Relaxed structures: Fm-3m LaBi(100) on P42/mnm MoO2(100)

3 cells of LaBi(100) on 5 of MoO2(100), with [011] along [010]; the film is strained by +4.8% and −3.8% in the plane and +0.1% along its normal. The learned potential PET-MAD placed the film on the substrate, for up to three pairs of terminations. DFT then relaxed up to 6 Å on each side of the interface, with the rest of the substrate held and the rest of the film rigid, and the same atoms of each slab alone.

The interface (12 Bi, 12 La, 25 Mo and 50 O atoms), relaxed in r2SCAN+rVV10:
99
Lattice="0 4.912 0 -13.5285 0 0 0 0 38.4" pbc="T T F"
O -12.181 0.172 6.786
O -9.476 0.172 6.786
O -6.77 0.172 6.786
O -4.064 0.172 6.786
O -1.359 0.172 6.786
Mo -10.827 0.019 8.126
Mo -8.121 0.019 8.126
Mo -5.415 0.019 8.126
Mo -2.71 0.019 8.126
Mo -0.004 0.019 8.126
O -12.177 3.776 8.998
O -9.471 3.776 8.998
O -6.766 3.776 8.998
O -4.06 3.776 8.998
O -1.354 3.776 8.998
O -10.822 1.397 9.37
O -8.117 1.397 9.37
O -5.411 1.397 9.37
O -2.705 1.397 9.37
O 0.001 1.397 9.37
Mo -12.177 2.443 10.542
Mo -9.471 2.443 10.542
Mo -6.765 2.443 10.542
Mo -4.059 2.443 10.542
Mo -1.354 2.443 10.542
O -10.824 3.531 11.546
O -8.118 3.531 11.546
O -5.412 3.531 11.546
O -2.707 3.531 11.546
O -0.001 3.531 11.546
O -12.175 1.068 11.867
O -9.47 1.068 11.867
O -6.764 1.068 11.867
O -4.058 1.068 11.867
O -1.353 1.068 11.867
Mo -10.823 0 12.959
Mo -8.117 0 12.959
Mo -5.411 0 12.959
Mo -2.706 0 12.959
Mo 0 0 12.959
O -12.174 3.812 14.021
O -9.467 3.808 14.003
O -6.775 3.809 14.01
O -4.048 3.81 14.007
O -1.359 3.809 14.005
O -8.129 1.329 14.371
O -2.698 1.325 14.369
O -10.809 1.356 14.398
O -5.411 1.389 14.434
O -0.011 1.366 14.41
Mo -12.156 2.481 15.372
Mo -9.418 2.473 15.386
Mo -6.874 2.485 15.377
Mo -3.946 2.483 15.378
Mo -1.429 2.476 15.385
O -5.411 3.547 16.441
O -10.805 3.59 16.495
O -8.126 3.641 16.523
O -2.701 3.646 16.522
O -0.016 3.576 16.483
O -12.175 1.247 17
O -6.77 1.262 17.028
O -4.055 1.263 17.029
O -9.469 1.255 17.052
O -1.356 1.256 17.051
Mo -13.513 4.91 17.744
Mo -5.413 4.899 17.695
Mo -10.84 0.003 17.758
Mo -8.107 0.029 17.806
Mo -2.716 0.032 17.808
O -12.185 4.598 19.136
O -6.695 4.599 19.141
O -4.127 4.599 19.139
O -9.491 4.596 19.167
O -1.327 4.594 19.16
La -5.402 4.503 21.25
Bi -7.693 2.059 21.534
Bi -3.103 2.058 21.526
La -9.964 4.495 21.471
La -0.828 4.496 21.461
Bi -12.16 2.054 21.598
La -12.164 2.037 24.841
La -7.645 2.035 24.788
La -3.153 2.035 24.783
Bi -5.399 4.493 24.801
Bi -9.904 4.494 24.881
Bi -0.894 4.494 24.876
Bi -12.168 2.039 28.108
Bi -7.658 2.039 28.108
Bi -3.149 2.039 28.108
La -9.906 4.497 28.178
La -5.397 4.497 28.178
La -0.887 4.497 28.178
La -12.161 2.049 31.32
La -7.651 2.049 31.32
La -3.142 2.049 31.32
Bi -9.908 4.499 31.464
Bi -5.399 4.499 31.464
Bi -0.889 4.499 31.464

The strained slab of Fm-3m LaBi(100) alone (12 Bi and 12 La atoms), relaxed in r2SCAN+rVV10:
24
Lattice="0 4.912 0 -13.5285 0 0 0 0 23.04" pbc="T T F"
Bi -12.166 2.214 6.514
Bi -7.657 2.214 6.514
Bi -3.147 2.214 6.514
La -9.911 4.67 6.678
La -5.402 4.67 6.678
La -0.892 4.67 6.678
La -12.164 2.209 9.845
La -7.654 2.209 9.845
La -3.145 2.209 9.845
Bi -9.909 4.665 9.912
Bi -5.399 4.665 9.912
Bi -0.89 4.665 9.912
Bi -12.164 2.199 13.151
Bi -7.654 2.199 13.151
Bi -3.145 2.199 13.151
La -9.902 4.658 13.22
La -5.393 4.658 13.22
La -0.883 4.658 13.22
La -12.157 2.209 16.362
La -7.647 2.209 16.362
La -3.138 2.209 16.362
Bi -9.904 4.66 16.507
Bi -5.395 4.66 16.507
Bi -0.885 4.66 16.507
